Relaxed point defects in RbKTeO3 (P-3)

Each is one defect in a periodic cell, named by the atoms that it adds and removes. Nearby atoms may have rearranged, and its site needn't be the most stable one. Unless it was free, the lattice is the bulk crystal's, which may come from another functional.

Sb in place of one Te atom (K8O24Rb8SbTe7, charge -1), relaxed in r2SCAN:
48
Lattice="-6.3668 0 7.2767 -6.3668 0 -7.2767 0 -11.0276 0" pbc="T T T"
Rb -6.363 -7.373 -6.316
O -5.131 -4.672 -5.641
O -6.09 -2.001 -5.507
Te -6.359 -3.651 -4.692
K -6.34 -10.965 -3.587
K -9.518 -5.571 -3.603
K -3.266 -5.53 -3.618
Sb -6.38 -7.362 -2.584
Te -9.521 -1.842 -2.603
Te -3.145 -1.837 -2.602
O -9.988 -3.439 -1.775
O -1.557 -1.334 -1.779
O -4.849 -6.612 -1.67
O -7.772 -6.388 -1.657
O -3.459 -3.446 -1.733
O -7.928 -1.455 -1.728
O -10.684 -0.668 -1.748
O -4.357 -0.74 -1.726
O -6.507 -9.048 -1.636
Rb -3.386 -9.072 -0.99
Rb -9.378 -9.048 -0.975
Rb -6.316 -3.924 -0.961
K -9.565 -5.499 -0.008
K -3.182 -5.492 0.008
K -6.353 -0.069 0.001
Rb -6.351 -7.401 0.89
Rb -9.582 -1.81 0.928
Rb -3.178 -1.789 0.946
O -11.061 -9.787 1.616
O -2.917 -7.588 1.629
O -1.895 -10.26 1.733
O -9.251 -7.576 1.739
O -7.95 -4.165 1.743
O -8.264 -10.272 1.787
O -4.708 -9.803 1.78
O -5.146 -4.794 1.758
O -1.577 -4.168 1.763
O -6.002 -2.069 1.81
Te -9.576 -9.208 2.566
Te -3.148 -9.172 2.569
Te -6.377 -3.701 2.618
K -6.337 -11.015 3.643
Te -6.416 -7.346 4.668
O -6.821 -8.955 5.504
O -4.852 -6.86 5.544
O -7.625 -6.216 5.512
Rb -6.409 -3.699 6.331
K -6.367 -10.994 7.229

Sb in place of one Te atom (K8O24Rb8SbTe7, charge +1), loosely relaxed in r2SCAN:
48
Lattice="-6.3668 0 7.2767 -6.3668 0 -7.2767 0 -11.0276 0" pbc="T T T"
K -6.278 -11.017 -7.137
Rb -6.584 -7.042 -6.243
O -6.159 -2.016 -5.51
Te -6.318 -3.704 -4.734
O -5.325 -8.69 -4.168
K -6.531 -0.099 -3.626
O -6.911 -6.189 -3.328
Sb -5.942 -7.602 -2.606
Te -9.52 -1.93 -2.566
Te -3.19 -1.762 -2.604
O -4.296 -7.119 -1.873
O -10.927 -6.872 -1.918
O -3.469 -3.408 -1.791
O -4.541 -0.745 -1.823
O -9.487 -3.595 -1.744
O -10.965 -1.146 -1.698
O -8.127 -1.097 -1.659
O -1.727 -1.137 -1.638
O -6.891 -8.772 -1.497
Rb -6.372 -3.526 -1.081
Rb -9.646 -9.38 -1.026
Rb -2.89 -9.393 -0.854
K -3.087 -5.497 -0.145
K -6.331 -10.999 -0.021
K -9.562 -5.651 -0.018
Rb -6.134 -7.237 1.005
Rb -9.565 -2.149 0.962
Rb -3.127 -1.951 0.965
O -1.379 -4.331 1.531
O -10.131 -10.446 1.58
O -3.112 -7.627 1.586
O -7.695 -4.575 1.57
O -4.881 -4.431 1.571
O -11.268 -4.551 1.673
O -6.425 -2.01 1.704
O -2.045 -10.293 1.77
O -9.287 -7.713 1.762
O -4.891 -9.802 1.898
Te -6.326 -3.699 2.475
Te -3.281 -9.176 2.601
Te -9.798 -9.13 2.813
K -3.066 -5.514 3.443
K -9.407 -5.456 3.597
K -6.331 -0.089 3.809
Te -6.215 -7.389 4.701
O -7.36 -6.21 5.563
O -6.464 -8.962 5.672
Rb -6.313 -3.551 6.27

One O vacancy (K12O35Rb12Te12), relaxed in r2SCAN:
71
Lattice="-9.5502 -5.5138 0 19.1003 0 0 9.5502 5.5138 14.5534" pbc="T T T"
K 6.361 -0.007 0.005
Rb -3.163 -1.866 0.945
Rb 3.18 -1.875 0.952
Rb 9.554 -1.792 1
O 1.303 -4.682 1.626
O 7.597 -4.785 1.704
O -1.538 -4.264 1.689
O 11.195 -4.239 1.696
O 6.645 -2.084 1.689
O 13.074 -2.075 1.709
O 0.259 -2.041 1.725
O -5.095 -4.79 1.766
O 4.777 -4.25 1.779
Te 0.017 -3.7 2.535
Te -6.358 -3.689 2.57
Te 6.362 -3.695 2.57
K 0.018 -0.03 3.516
K 6.461 -0.068 3.667
K 12.613 -0.048 3.673
Te 3.132 -1.789 4.705
Te 15.957 -1.786 4.701
Te 9.546 -1.978 4.76
O -1.63 -1.081 5.523
O 1.926 -0.626 5.515
O 2.761 -3.39 5.583
O 4.706 -1.284 5.556
O 14.618 -0.824 5.562
O 6.277 2.086 5.571
O 11.084 -1.333 5.704
O 8.148 -1.091 5.729
Rb 9.458 1.666 6.291
Rb 15.872 1.924 6.328
Rb 22.4 1.928 6.326
K 0.043 -0.029 7.297
K 6.339 -0.01 7.296
K 12.716 0.011 7.279
Rb 3.169 -1.848 8.222
Rb 15.948 -1.795 8.218
Rb 9.536 -1.772 8.258
O 17.202 0.817 8.931
O 0.287 -2.03 8.98
O 6.65 -2.023 9.042
O 13.097 -2.04 9.015
O 4.411 0.744 9.002
O 10.812 0.789 9.008
O 7.995 1.29 8.983
O 14.376 1.291 8.97
O 20.712 1.352 8.956
Te 15.931 1.834 9.834
Te 22.274 1.85 9.838
Te 9.543 1.861 9.84
K 6.363 0.012 10.928
K 12.746 0.006 10.918
K 19.105 0.024 10.911
Te 6.373 3.678 11.973
Te 12.741 3.675 11.975
Te 19.106 3.685 11.993
O 6.043 2.062 12.833
O 12.432 2.05 12.822
O 18.78 2.054 12.825
O 7.948 4.208 12.805
O 14.299 4.221 12.828
O 20.675 4.21 12.839
O 11.483 4.757 12.814
O 17.859 4.772 12.84
O 24.241 4.782 12.819
Rb 3.179 1.828 13.61
Rb 9.567 1.839 13.59
Rb 15.925 1.847 13.606
K 19.099 0.004 14.528
K 22.314 5.499 14.55

N in place of one O atom (K8NO23Rb8Te8, charge +1), loosely relaxed in r2SCAN:
48
Lattice="-6.3668 0 7.2767 -6.3668 0 -7.2767 0 -11.0276 0" pbc="T T T"
Rb -6.22 -7.266 -6.41
O -4.977 -4.54 -5.645
O -6.419 -2.089 -5.536
Te -6.405 -3.768 -4.746
O -8.064 -8.034 -4.081
K -6.388 -10.983 -3.698
Te -6.464 -7.19 -2.834
Te -3.357 -2.018 -2.576
Te -9.643 -1.732 -2.607
O -7.62 -6.228 -1.771
O -9.615 -3.388 -1.769
O -8.222 -0.864 -1.768
N -5.814 -8.663 -1.735
O -3.528 -3.672 -1.748
O -1.858 -1.323 -1.719
O -4.706 -1.069 -1.725
O -11.067 -0.934 -1.726
O -4.974 -7.361 -1.464
Rb -3.108 -9.488 -1.021
Rb -9.763 -9.272 -0.963
Rb -6.543 -3.456 -1.001
K -6.421 -10.947 -0.053
K -9.56 -5.462 -0.106
K -3.274 -5.765 -0.025
K -0.152 -0.063 0.041
Rb -6.602 -7.171 0.895
Rb -3.163 -2.171 0.941
Rb -9.716 -1.841 0.951
O -3.93 -8.104 1.456
O -9.622 -7.535 1.639
O -2.226 -10.402 1.68
O -10.981 -10.034 1.656
O -8.114 -9.963 1.718
O -5.034 -4.562 1.659
O -1.46 -4.594 1.657
O -7.874 -4.221 1.658
O -6.142 -1.918 1.722
Te -9.586 -9.167 2.529
Te -6.357 -3.585 2.524
Te -3.139 -9.182 2.716
K -9.507 -5.516 3.504
K -3.235 -5.516 3.609
K -6.577 -0.075 3.767
Te -6.41 -7.414 4.652
O -4.856 -6.759 5.437
O -7.689 -6.365 5.493
O -6.588 -9.015 5.584
Rb -6.411 -3.703 6.258

N in place of one O atom (K8NO23Rb8Te8, atomic moments summing to 0.7 μB), loosely relaxed in r2SCAN:
48
Lattice="-6.3668 0 7.2767 -6.3668 0 -7.2767 0 -11.0276 0" pbc="T T T"
Rb -6.374 -7.375 -6.307
O -6.053 -2.07 -5.564
O -5.15 -4.783 -5.543
Te -6.37 -3.678 -4.684
K -6.347 -0.046 -3.67
K -3.191 -5.499 -3.646
Te -6.372 -7.256 -2.603
Te -9.558 -1.854 -2.601
Te -3.15 -1.837 -2.6
N -6.653 -8.988 -1.781
O -1.588 -1.272 -1.77
O -11.203 -6.793 -1.722
O -4.84 -6.631 -1.725
O -7.636 -6.176 -1.743
O -9.943 -3.457 -1.746
O -3.418 -3.455 -1.727
O -7.974 -1.386 -1.749
O -4.404 -0.772 -1.737
O -10.764 -0.726 -1.746
Rb -9.629 -9.173 -0.958
Rb -3.207 -9.159 -0.974
Rb -6.294 -3.695 -0.946
K -9.566 -5.486 -0.004
K -3.173 -5.495 0.027
K -6.358 -0.082 0.001
Rb -9.56 -1.819 0.925
Rb -3.152 -1.817 0.941
Rb -6.378 -7.332 0.97
O -1.922 -10.256 1.722
O -8.275 -10.244 1.7
O -11.087 -9.752 1.72
O -4.734 -9.72 1.677
O -9.243 -7.561 1.73
O -2.87 -7.561 1.742
O -7.939 -4.177 1.724
O -5.148 -4.793 1.759
O -1.584 -4.2 1.771
O -6.004 -2.071 1.753
Te -9.534 -9.192 2.573
Te -3.189 -9.193 2.569
Te -6.377 -3.682 2.601
K -6.34 -11.016 3.619
K -3.206 -5.511 3.648
Te -6.385 -7.345 4.692
O -6.679 -8.975 5.537
O -7.647 -6.287 5.55
Rb -6.406 -3.692 6.333
K -6.363 -0.003 7.256

N in place of one O atom (K8NO23Rb8Te8, charge +3), loosely relaxed in r2SCAN:
48
Lattice="-6.3668 0 7.2767 -6.3668 0 -7.2767 0 -11.0276 0" pbc="T T T"
K -6.348 -0.093 -7.23
Rb -6.236 -7.328 -6.353
O -5.857 -2.354 -5.751
Te -6.543 -3.648 -4.64
K -6.08 -0.167 -3.813
O -5.616 -6.502 -3.738
O -7.694 -2.492 -3.511
N -7.558 -8.934 -3.114
Te -9.371 -1.721 -2.802
Te -3.169 -1.826 -2.554
Te -6.617 -7.361 -2.496
O -9.995 -3.151 -1.833
O -7.741 -6.137 -1.734
O -3.35 -3.486 -1.726
O -1.638 -1.176 -1.723
O -4.497 -0.871 -1.657
O -8.54 -0.703 -1.53
O -5.549 -8.057 -1.191
Rb -2.929 -9.286 -0.989
Rb -9.819 -8.982 -0.959
Rb -6.342 -3.371 -0.974
K -6.434 -10.683 -0.187
K -9.638 -5.232 -0.119
K -3.293 -5.617 -0.019
Rb -3.288 -1.978 0.897
Rb -9.362 -1.515 1.056
Rb -6.704 -6.94 1.17
O -9.611 -7.354 1.532
O -10.88 -9.937 1.643
O -5.075 -4.389 1.647
O -1.44 -4.429 1.573
O -6.288 -1.794 1.602
O -1.99 -10.426 1.733
O -8.034 -9.692 1.736
O -7.927 -4.153 1.664
O -2.75 -7.54 1.792
Te -9.556 -8.942 2.503
Te -6.427 -3.423 2.497
Te -2.561 -9.05 2.792
K -6.442 -10.857 3.597
O -4.137 -9.5 3.565
K -9.505 -5.453 3.598
K -3.392 -5.388 3.619
Te -6.421 -7.409 4.738
O -7.93 -6.611 5.488
O -5.09 -6.416 5.587
O -6.396 -8.986 5.728
Rb -6.616 -3.822 6.154

N in place of one O atom (K8NO23Rb8Te8, charge +2, atomic moments summing to 0.7 μB), loosely relaxed in r2SCAN:
48
Lattice="-6.3668 0 7.2767 -6.3668 0 -7.2767 0 -11.0276 0" pbc="T T T"
Rb -6.139 -7.205 -6.476
O -4.956 -4.532 -5.62
O -6.474 -2.137 -5.586
O -7.794 -4.683 -5.522
Te -6.384 -3.773 -4.718
O -8.09 -7.935 -4.238
K -6.384 -0.089 -3.767
Te -6.663 -7.209 -3.031
Te -3.332 -2 -2.565
Te -9.604 -1.714 -2.608
O -7.763 -6.515 -1.754
O -4.683 -1.008 -1.76
O -8.227 -0.746 -1.802
N -5.574 -8.487 -1.732
O -3.535 -3.634 -1.703
O -9.466 -3.345 -1.733
O -1.846 -1.305 -1.683
O -11.06 -0.984 -1.721
O -4.887 -7.376 -1.511
Rb -2.932 -9.568 -1.002
Rb -6.501 -3.415 -0.989
Rb -9.845 -9.274 -0.926
K -9.576 -5.441 -0.088
K -6.402 -10.941 -0.042
K -3.228 -5.735 0.025
K -0.095 -0.082 0.045
Rb -6.658 -7.083 0.974
Rb -3.146 -2.194 0.962
Rb -9.655 -1.836 0.965
O -4.031 -8.198 1.41
O -7.854 -4.267 1.65
O -2.237 -10.422 1.736
O -11.015 -9.975 1.717
O -8.136 -9.952 1.686
O -9.607 -7.513 1.681
O -5.028 -4.554 1.668
O -6.181 -1.924 1.687
Te -6.364 -3.579 2.519
Te -9.571 -9.152 2.555
Te -3.192 -9.191 2.703
K -9.505 -5.486 3.54
K -3.308 -5.398 3.643
K -6.579 -0.094 3.757
Te -6.418 -7.411 4.644
O -4.863 -6.729 5.405
O -7.704 -6.408 5.528
O -6.521 -9.021 5.576
Rb -6.411 -3.679 6.263

F in place of one O atom (FK8O23Rb8Te8, charge +1), loosely relaxed in r2SCAN:
48
Lattice="-6.3668 0 7.2767 -6.3668 0 -7.2767 0 -11.0276 0" pbc="T T T"
K -6.366 -0.032 -7.269
Rb -6.339 -7.434 -6.401
O -5.462 -2.8 -5.532
Te -6.598 -3.747 -4.43
O -5.713 -5.443 -4.259
K -6.382 -10.945 -3.605
Te -6.242 -7.063 -2.838
Te -9.588 -1.808 -2.598
Te -3.208 -1.799 -2.589
O -7.465 -6.053 -1.918
O -4.73 -6.869 -1.827
O -11.091 -6.832 -1.805
O -3.47 -3.437 -1.754
O -8.089 -1.081 -1.765
O -4.552 -0.798 -1.772
F -6.763 -8.799 -1.682
O -9.737 -3.444 -1.735
O -1.723 -1.183 -1.657
O -10.934 -0.858 -1.745
Rb -9.628 -9.283 -0.994
Rb -3.096 -9.255 -0.978
Rb -6.357 -3.474 -0.921
K -9.453 -5.519 -0.145
K -3.158 -5.526 -0.054
K -6.38 -10.945 -0.004
Rb -6.389 -7.297 0.871
Rb -3.343 -1.863 0.928
Rb -9.357 -1.744 0.946
O -9.413 -7.505 1.631
O -1.929 -10.345 1.738
O -8.247 -10.104 1.679
O -11.093 -9.823 1.743
O -4.722 -9.715 1.66
O -2.8 -7.604 1.699
O -5.075 -4.627 1.66
O -7.907 -4.304 1.681
O -1.559 -4.211 1.659
O -6.227 -2.004 1.714
Te -3.171 -9.215 2.55
Te -9.563 -9.118 2.538
Te -6.393 -3.66 2.545
K -6.413 -10.992 3.626
K -3.245 -5.519 3.553
K -9.432 -5.479 3.662
Te -6.318 -7.358 4.674
O -6.609 -8.966 5.563
O -7.514 -6.243 5.557
Rb -6.377 -3.578 6.315

F in place of one O atom (FK8O23Rb8Te8, charge -1), loosely relaxed in r2SCAN:
48
Lattice="-6.3668 0 7.2767 -6.3668 0 -7.2767 0 -11.0276 0" pbc="T T T"
Rb -6.43 -7.158 -6.346
O -6.2 -1.848 -5.814
Te -6.176 -3.571 -4.914
O -5.972 -5.853 -3.851
K -9.233 -5.434 -3.779
K -6.414 -0.042 -3.71
K -3.256 -5.48 -3.618
Te -6.268 -7.304 -2.702
Te -9.511 -1.804 -2.605
Te -3.239 -1.812 -2.633
O -9.821 -3.45 -1.791
O -1.712 -1.138 -1.816
O -10.847 -0.777 -1.811
O -4.531 -0.787 -1.785
O -11.124 -6.825 -1.731
O -7.62 -6.514 -1.681
O -3.417 -3.42 -1.722
O -4.794 -6.963 -1.608
O -8.052 -1.201 -1.633
F -6.597 -9.189 -1.317
Rb -6.353 -3.772 -1.17
Rb -9.395 -9.139 -0.96
Rb -3.259 -9.279 -0.945
K -9.48 -5.505 -0.094
K -3.142 -5.528 -0.066
K -6.331 -0.174 0.143
Rb -6.332 -7.401 0.894
Rb -9.666 -1.718 0.896
Rb -2.956 -1.931 0.955
O -1.314 -4.331 1.429
O -11.13 -9.618 1.645
O -5.095 -4.796 1.645
O -7.907 -4.107 1.587
O -1.997 -10.278 1.718
O -2.869 -7.565 1.685
O -9.212 -7.498 1.724
O -8.351 -10.231 1.774
O -4.778 -9.681 1.823
O -5.882 -2.069 1.876
Te -6.34 -3.742 2.53
Te -3.178 -9.15 2.6
Te -9.605 -9.108 2.572
K -6.393 -10.971 3.637
Te -6.317 -7.247 4.625
O -6.789 -8.854 5.432
O -7.533 -6.101 5.436
Rb -6.407 -3.464 6.212
K -6.395 -10.843 7.186

F in place of one O atom (FK8O23Rb8Te8, atomic moments summing to 0.7 μB), loosely relaxed in r2SCAN:
48
Lattice="-6.3668 0 7.2767 -6.3668 0 -7.2767 0 -11.0276 0" pbc="T T T"
Rb -6.428 -7.355 -6.348
O -6.098 -1.989 -5.732
Te -6.335 -3.592 -4.717
O -5.941 -5.707 -3.933
K -9.448 -5.493 -3.716
K -6.365 -10.966 -3.649
K -3.184 -5.499 -3.579
Te -6.268 -7.209 -2.776
Te -9.527 -1.816 -2.602
Te -3.199 -1.813 -2.617
O -9.846 -3.448 -1.766
O -1.673 -1.155 -1.79
O -10.811 -0.753 -1.781
O -4.499 -0.794 -1.771
O -4.789 -6.929 -1.69
O -11.12 -6.791 -1.748
O -7.591 -6.41 -1.75
O -3.397 -3.424 -1.715
O -8.008 -1.242 -1.703
F -6.639 -9.124 -1.505
Rb -3.199 -9.25 -0.983
Rb -9.452 -9.133 -0.992
Rb -6.332 -3.703 -1.047
K -9.451 -5.517 -0.108
K -3.183 -5.53 -0.035
K -6.342 -0.099 0.056
Rb -6.33 -7.448 0.865
Rb -3.111 -1.833 0.935
Rb -9.555 -1.662 0.907
O -1.382 -4.285 1.552
O -8.257 -10.167 1.714
O -1.898 -10.24 1.706
O -4.707 -9.785 1.721
O -11.065 -9.726 1.671
O -2.909 -7.569 1.697
O -9.266 -7.493 1.696
O -5.176 -4.791 1.654
O -7.998 -4.125 1.652
O -6.012 -2.066 1.78
Te -6.409 -3.714 2.535
Te -3.166 -9.189 2.565
Te -9.547 -9.12 2.552
K -6.357 -10.981 3.616
Te -6.324 -7.273 4.658
O -6.696 -8.895 5.485
O -7.544 -6.163 5.515
Rb -6.432 -3.511 6.236
K -6.354 -10.925 7.201

F in place of one O atom (FK8O23Rb8Te8, charge +1), loosely relaxed in HSE06:
48
Lattice="-6.3668 0 7.2767 -6.3668 0 -7.2767 0 -11.0276 0" pbc="T T T"
Rb -6.309 -7.454 -6.386
Te -6.386 -3.792 -4.572
O -5.947 -5.59 -4.106
K -6.375 -10.838 -3.504
Te -6.35 -7.122 -2.741
Te -3.203 -1.754 -2.603
Te -9.531 -1.74 -2.62
O -9.761 -3.402 -1.855
O -4.83 -6.852 -1.769
O -7.595 -6.177 -1.798
O -3.672 -3.361 -1.818
O -7.992 -1.16 -1.769
O -4.391 -0.593 -1.785
O -1.638 -1.36 -1.702
O -10.815 -0.751 -1.735
F -6.789 -8.862 -1.562
Rb -9.628 -9.142 -0.984
Rb -3.13 -9.091 -0.971
Rb -6.44 -3.594 -0.95
K -6.327 -10.966 0.037
K -3.184 -5.475 -0.04
K -9.603 -5.376 -0.037
Rb -6.462 -7.31 0.917
Rb -3.312 -1.816 0.903
Rb -9.351 -1.69 0.914
O -11.427 -3.508 1.485
O -9.523 -7.522 1.635
O -1.492 -4.063 1.649
O -8.236 -10.065 1.718
O -4.687 -9.653 1.691
O -2.708 -7.599 1.707
O -5.118 -4.708 1.68
O -7.925 -4.218 1.709
O -6.111 -2.028 1.713
O -1.91 -10.355 1.768
O -11.082 -9.919 1.752
Te -9.598 -9.133 2.542
Te -6.375 -3.661 2.541
Te -3.123 -9.189 2.554
K -6.363 -10.976 3.616
K -9.532 -5.452 3.631
K -3.217 -5.496 3.569
Te -6.367 -7.317 4.666
O -6.639 -8.929 5.534
O -4.825 -6.739 5.503
O -7.628 -6.253 5.495
Rb -6.324 -3.67 6.21
K -6.389 -11.006 7.196

F in place of one O atom (FK8O23Rb8Te8, atomic moments summing to 0.7 μB), loosely relaxed in HSE06:
48
Lattice="-6.3668 0 7.2767 -6.3668 0 -7.2767 0 -11.0276 0" pbc="T T T"
Rb -6.43 -7.356 -6.354
O -6.06 -2.002 -5.722
Te -6.31 -3.596 -4.74
O -5.932 -5.719 -3.95
K -9.442 -5.507 -3.71
K -6.364 -10.961 -3.64
K -3.182 -5.506 -3.575
Te -6.278 -7.19 -2.766
Te -9.529 -1.834 -2.598
Te -3.194 -1.816 -2.614
O -11.131 -6.807 -1.752
O -9.877 -3.45 -1.766
O -1.662 -1.179 -1.8
O -10.794 -0.752 -1.796
O -4.475 -0.779 -1.786
O -4.787 -6.936 -1.704
O -7.596 -6.397 -1.738
O -3.413 -3.421 -1.724
O -8.004 -1.285 -1.713
F -6.675 -9.119 -1.501
Rb -6.334 -3.723 -1.054
Rb -3.209 -9.24 -0.986
Rb -9.461 -9.133 -0.99
K -9.453 -5.513 -0.109
K -3.186 -5.533 -0.034
K -6.339 -0.102 0.058
Rb -6.328 -7.452 0.852
Rb -3.113 -1.822 0.931
Rb -9.546 -1.661 0.908
O -1.382 -4.254 1.56
O -8.273 -10.164 1.736
O -1.901 -10.248 1.721
O -4.705 -9.764 1.731
O -11.071 -9.692 1.682
O -2.883 -7.574 1.696
O -9.259 -7.481 1.697
O -5.202 -4.813 1.669
O -7.999 -4.11 1.674
O -5.98 -2.084 1.789
Te -9.549 -9.099 2.546
Te -6.408 -3.715 2.537
Te -3.16 -9.184 2.559
K -6.356 -10.98 3.617
Te -6.333 -7.272 4.663
O -6.728 -8.88 5.481
O -7.537 -6.151 5.508
Rb -6.44 -3.518 6.221
K -6.347 -10.926 7.204

F in place of one O atom (FK8O23Rb8Te8, charge -1), relaxed in HSE06:
48
Lattice="-6.3668 0 7.2767 -6.3668 0 -7.2767 0 -11.0276 0" pbc="T T T"
Rb -6.427 -7.142 -6.347
O -6.173 -1.855 -5.814
Te -6.172 -3.566 -4.921
O -5.974 -5.86 -3.861
K -9.21 -5.435 -3.773
K -6.41 -0.049 -3.706
K -3.265 -5.473 -3.619
Te -6.273 -7.292 -2.688
Te -9.514 -1.807 -2.602
Te -3.236 -1.812 -2.624
O -9.839 -3.443 -1.801
O -1.703 -1.156 -1.826
O -10.83 -0.765 -1.823
O -4.513 -0.776 -1.794
O -11.138 -6.843 -1.732
O -7.627 -6.525 -1.668
O -3.432 -3.414 -1.727
O -4.788 -6.98 -1.619
O -8.052 -1.222 -1.64
F -6.628 -9.191 -1.322
Rb -6.358 -3.789 -1.206
Rb -9.403 -9.134 -0.958
Rb -3.266 -9.277 -0.948
K -9.487 -5.5 -0.092
K -3.146 -5.527 -0.062
K -6.329 -0.18 0.14
Rb -6.326 -7.407 0.887
Rb -9.669 -1.724 0.894
Rb -2.949 -1.926 0.957
O -1.312 -4.301 1.429
O -7.902 -4.087 1.594
O -2.003 -10.285 1.734
O -11.127 -9.604 1.656
O -2.852 -7.573 1.691
O -9.2 -7.502 1.732
O -5.113 -4.811 1.665
O -8.365 -10.242 1.788
O -4.775 -9.67 1.83
O -5.859 -2.08 1.888
Te -6.341 -3.739 2.53
Te -3.177 -9.151 2.592
Te -9.601 -9.105 2.566
K -6.388 -10.974 3.637
Te -6.328 -7.248 4.631
O -6.819 -8.842 5.428
O -7.524 -6.083 5.421
Rb -6.405 -3.467 6.215
K -6.389 -10.841 7.188
